Relaxed structures from a DFT study of these cases:
- cleavage on the (001) plane of NiSi (Pnma); MnP-type structure, axes b < a < c
- the (001) surface of NiSi (Pnma); MnP-type structure, axes b < a < c, cut between atomic planes 0.93 Å apart, with Si outermost on both sides

They can include metastable forms, forms that only their symmetry keeps from distorting, and reference structures, such as a clean host or a free molecule. Many lattices were held, and may come from another functional. Learned potentials proposed many of the starting structures, and made any amorphous part.

The crystal (NiSi), relaxed in r2SCAN with the lattice free:
{"group": "Pnma", "cell": {"a": 5.11, "b": 3.347, "c": 5.561}, "sites": [["Ni", "4c", 0.0078, 0.25, 0.1888], ["Si", "4c", 0.1787, 0.25, 0.5837]]}

A slab (12 Ni and 12 Si atoms), relaxed in r2SCAN with the first 6 atoms held:
24
Lattice="3.3472 0 0 0 5.1095 0 0 0 29.8" pbc="T T F"
Si 2.51 0.913 13.326
Ni 0.837 2.515 13.91
Ni 0.837 5.069 14.591
Si 2.51 3.468 15.176
Si 0.837 1.642 16.106
Ni 2.51 0.04 16.691
Ni 2.51 3.993 7.427
Si 2.51 1.114 7.715
Ni 0.837 2.503 8.377
Ni 0.837 5.085 8.979
Si 2.51 3.486 9.621
Si 0.837 1.62 10.504
Ni 2.51 0.036 11.138
Ni 2.51 2.585 11.798
Si 0.837 4.19 12.394
Ni 2.51 2.595 17.362
Si 0.837 4.203 17.963
Si 2.51 0.915 18.884
Ni 0.837 2.527 19.466
Ni 0.837 0.01 20.134
Si 2.51 3.514 20.685
Si 0.837 1.769 21.764
Ni 2.51 0.155 22.071
Si 0.837 3.982 22.718

A slab (12 Ni and 12 Si atoms), relaxed in r2SCAN with the first 6 atoms held:
24
Lattice="3.3472 0 0 0 5.1095 0 0 0 28.5" pbc="T T F"
Si 2.51 3.468 12.395
Si 0.837 1.642 13.326
Ni 2.51 0.04 13.91
Ni 2.51 2.595 14.591
Si 0.837 4.197 15.176
Si 2.51 0.913 16.106
Ni 0.837 4.873 6.509
Si 2.51 3.423 6.836
Si 0.837 1.655 7.7
Ni 2.51 0.045 8.357
Ni 2.51 2.589 9.021
Si 0.837 4.198 9.6
Si 2.51 0.914 10.533
Ni 0.837 2.521 11.132
Ni 0.837 5.073 11.803
Ni 0.837 2.518 16.699
Ni 0.837 5.076 17.37
Si 2.51 3.468 17.968
Si 0.837 1.643 18.901
Ni 2.51 0.034 19.48
Ni 2.51 2.6 20.144
Si 0.837 4.209 20.802
Si 2.51 0.869 21.666
Ni 0.837 2.318 21.993

A slab (12 Ni and 12 Si atoms), relaxed in r2SCAN with the first 6 atoms held:
24
Lattice="3.3472 0 0 0 5.1095 0 0 0 29.8" pbc="T T F"
Si 2.51 0.913 13.326
Ni 0.837 2.515 13.91
Ni 0.837 5.069 14.591
Si 2.51 3.468 15.176
Si 0.837 1.642 16.106
Ni 2.51 0.04 16.691
Ni 2.51 3.998 7.42
Si 2.51 1.122 7.709
Ni 0.837 2.514 8.374
Ni 0.837 5.094 8.971
Si 2.51 3.495 9.617
Si 0.837 1.625 10.502
Ni 2.51 0.042 11.138
Ni 2.51 2.588 11.797
Si 0.837 4.193 12.395
Ni 2.51 2.592 17.365
Si 0.837 4.194 17.958
Si 2.51 0.92 18.897
Ni 0.837 2.517 19.49
Ni 0.837 5.082 20.161
Si 2.51 3.604 20.668
Si 0.837 1.681 21.816
Si 0.837 4.538 22.562
Ni 2.51 2.964 22.736

A slab (12 Ni and 12 Si atoms), relaxed in r2SCAN with the first 6 atoms held:
24
Lattice="3.3472 0 0 0 5.1095 0 0 0 28.3" pbc="T T F"
Ni 2.51 0.04 12.395
Ni 2.51 2.595 13.076
Si 0.836 4.197 13.66
Si 2.51 0.913 14.591
Ni 0.836 2.515 15.175
Ni 0.836 5.069 15.856
Si 0.812 1.588 6.447
Ni 2.486 0.1 6.924
Ni 2.485 2.594 7.548
Si 0.813 4.176 8.047
Si 2.492 0.925 9.056
Ni 0.817 2.519 9.626
Ni 0.82 5.067 10.296
Si 2.495 3.467 10.878
Si 0.833 1.64 11.812
Si 2.513 3.47 16.438
Si 0.851 1.643 17.373
Ni 2.526 0.042 17.955
Ni 2.529 2.59 18.624
Si 0.854 4.185 19.195
Si 2.533 0.933 20.204
Ni 0.861 2.516 20.703
Ni 0.861 5.009 21.326
Si 2.534 3.521 21.804

The crystal (NiSi), relaxed in PBEsol with the lattice free:
{"group": "Pnma", "cell": {"a": 5.105, "b": 3.361, "c": 5.513}, "sites": [["Ni", "4c", 0.0094, 0.25, 0.813], ["Si", "4c", 0.1787, 0.25, 0.413]]}

The crystal (NiSi), relaxed in RPBE with the lattice free:
{"group": "Pnma", "cell": {"a": 5.215, "b": 3.373, "c": 5.667}, "sites": [["Ni", "4c", 0.0077, 0.25, 0.1886], ["Si", "4c", 0.1786, 0.25, 0.5824]]}

A slab (24 Ni and 24 Si atoms), relaxed in r2SCAN with the first 12 atoms held:
48
Lattice="0 5.1095 0 -6.6944 0 0 0 0 28.3" pbc="T T F"
Ni -4.184 0.04 12.395
Ni -0.837 0.04 12.395
Ni -4.184 2.595 13.076
Ni -0.837 2.595 13.076
Si -5.858 4.197 13.661
Si -2.51 4.197 13.661
Si -4.184 0.913 14.591
Si -0.837 0.913 14.591
Ni -5.858 2.515 15.176
Ni -2.51 2.515 15.176
Ni -5.858 5.069 15.857
Ni -2.51 5.069 15.857
Si -5.858 1.591 6.439
Si -2.51 1.591 6.439
Ni -4.184 0.103 6.918
Ni -0.837 0.103 6.918
Ni -4.184 2.596 7.54
Ni -0.837 2.596 7.54
Si -5.858 4.178 8.042
Si -2.51 4.178 8.042
Si -4.184 0.927 9.051
Si -0.837 0.927 9.051
Ni -5.858 2.521 9.623
Ni -2.51 2.521 9.623
Ni -5.858 5.07 10.292
Ni -2.51 5.07 10.292
Si -4.184 3.469 10.876
Si -0.837 3.469 10.876
Si -5.858 1.641 11.81
Si -2.51 1.641 11.81
Si -4.184 3.469 16.441
Si -0.837 3.469 16.441
Si -5.858 1.641 17.375
Si -2.51 1.641 17.375
Ni -4.184 0.04 17.96
Ni -0.837 0.04 17.96
Ni -4.184 2.588 18.629
Ni -0.837 2.588 18.629
Si -5.858 4.182 19.201
Si -2.51 4.182 19.201
Si -4.184 0.931 20.21
Si -0.837 0.931 20.21
Ni -5.858 2.513 20.712
Ni -2.51 2.513 20.712
Ni -5.858 5.007 21.334
Ni -2.51 5.007 21.334
Si -4.184 3.518 21.813
Si -0.837 3.518 21.813

A slab (24 Ni and 24 Si atoms), relaxed in r2SCAN with the first 12 atoms held:
48
Lattice="0 5.1095 0 -6.6944 0 0 0 0 28.3" pbc="T T F"
Ni -4.184 0.04 12.395
Ni -0.837 0.04 12.395
Ni -4.184 2.595 13.076
Ni -0.837 2.595 13.076
Si -5.858 4.197 13.66
Si -2.511 4.197 13.66
Si -4.184 0.913 14.591
Si -0.837 0.913 14.591
Ni -5.858 2.515 15.175
Ni -2.511 2.515 15.175
Ni -5.858 5.07 15.856
Ni -2.511 5.07 15.856
Si -5.858 1.206 6.292
Si -2.512 1.902 6.653
Ni -3.971 0.166 6.935
Ni -1.052 0.166 6.938
Ni -4.468 2.628 7.442
Ni -0.555 2.628 7.44
Si -2.512 4.008 8.012
Si -5.86 4.341 8.022
Si -4.216 0.986 9.05
Si -0.815 0.989 9.053
Ni -2.52 2.496 9.63
Ni -5.863 2.563 9.64
Ni -5.861 5.084 10.289
Ni -2.515 5.07 10.259
Si -4.184 3.48 10.882
Si -0.847 3.478 10.881
Si -2.511 1.621 11.82
Si -5.859 1.654 11.809
Si -4.183 3.456 16.442
Si -0.837 3.489 16.431
Si -5.858 1.629 17.37
Si -2.501 1.631 17.37
Ni -4.181 0.025 17.963
Ni -0.833 0.04 17.992
Ni -4.18 2.546 18.611
Ni -0.828 2.614 18.621
Si -5.827 4.124 19.201
Si -2.533 4.121 19.198
Si -4.182 0.768 20.229
Si -0.836 1.102 20.239
Ni -5.574 2.482 20.809
Ni -2.793 2.482 20.812
Ni -6.071 4.943 21.316
Ni -2.296 4.943 21.314
Si -0.836 3.208 21.598
Si -4.184 3.904 21.959

A slab (24 Ni and 24 Si atoms), relaxed in r2SCAN with the first 12 atoms held:
48
Lattice="3.3472 -5.1095 0 3.3472 5.1095 0 0 0 28.3" pbc="T T F"
Ni 2.51 0.04 12.395
Ni 5.858 0.04 12.395
Ni 2.51 -2.515 13.076
Ni 2.51 2.595 13.076
Si 0.837 -0.913 13.661
Si 4.184 -0.913 13.661
Si 2.51 0.913 14.591
Si 5.858 0.913 14.591
Ni 4.184 -2.595 15.176
Ni 4.184 2.515 15.176
Ni 0.837 -0.04 15.857
Ni 4.184 -0.04 15.857
Si 4.184 -3.522 6.458
Si 4.184 1.588 6.458
Ni 2.51 0.102 6.912
Ni 5.858 0.102 6.912
Ni 2.51 -2.511 7.543
Ni 2.51 2.599 7.543
Si 0.837 -0.94 8.026
Si 4.184 -0.94 8.026
Si 2.51 0.922 9.042
Si 5.858 0.922 9.042
Ni 4.184 -2.594 9.62
Ni 4.184 2.515 9.62
Ni 0.837 -0.049 10.287
Ni 4.184 -0.049 10.287
Si 2.51 -1.644 10.871
Si 2.51 3.466 10.871
Si 4.184 -3.472 11.801
Si 4.184 1.638 11.801
Si 2.51 -1.638 16.451
Si 2.51 3.472 16.451
Si 4.184 -3.466 17.38
Si 4.184 1.644 17.38
Ni 2.51 0.049 17.965
Ni 5.858 0.049 17.965
Ni 2.51 -2.515 18.632
Ni 2.51 2.594 18.632
Si 0.837 -0.922 19.21
Si 4.184 -0.922 19.21
Si 2.51 0.94 20.226
Si 5.858 0.94 20.226
Ni 4.184 -2.599 20.709
Ni 4.184 2.511 20.709
Ni 0.837 -0.102 21.34
Ni 4.184 -0.102 21.34
Si 2.51 -1.588 21.794
Si 2.51 3.522 21.794

A slab (24 Ni and 24 Si atoms), relaxed in r2SCAN with the first 12 atoms held:
48
Lattice="3.3472 -5.1095 0 3.3472 5.1095 0 0 0 28.3" pbc="T T F"
Ni 2.51 0.041 12.395
Ni 5.857 0.041 12.395
Ni 2.51 -2.514 13.076
Ni 2.51 2.595 13.076
Si 0.836 -0.912 13.66
Si 4.183 -0.912 13.66
Si 2.51 0.914 14.591
Si 5.857 0.914 14.591
Ni 4.183 -2.594 15.175
Ni 4.183 2.515 15.175
Ni 0.836 -0.039 15.856
Ni 4.183 -0.039 15.856
Si 4.178 1.188 6.3
Si 4.179 -3.264 6.688
Ni 2.317 0.117 6.905
Ni 6.039 0.117 6.904
Ni 2.233 -2.511 7.444
Ni 2.777 2.597 7.445
Si 4.178 -0.989 7.815
Si 0.831 -0.886 8.208
Si 2.522 0.952 9.025
Si 5.838 0.953 9.025
Ni 4.18 -2.556 9.546
Ni 4.18 2.49 9.668
Ni 0.835 -0.028 10.317
Ni 4.18 -0.044 10.263
Si 2.525 -1.635 10.867
Si 2.49 3.474 10.869
Si 4.182 -3.45 11.795
Si 4.183 1.625 11.813
Si 2.51 -1.623 16.439
Si 2.511 3.451 16.457
Si 4.203 -3.473 17.383
Si 4.169 1.636 17.385
Ni 5.859 0.029 17.935
Ni 2.513 0.045 17.989
Ni 2.513 -2.489 18.583
Ni 2.513 2.557 18.705
Si 0.855 -0.952 19.226
Si 4.172 -0.951 19.226
Si 5.862 0.887 20.043
Si 2.515 0.99 20.437
Ni 3.917 -2.596 20.806
Ni 4.46 2.512 20.807
Ni 0.654 -0.116 21.347
Ni 4.377 -0.116 21.347
Si 2.515 3.265 21.563
Si 2.515 -1.187 21.951
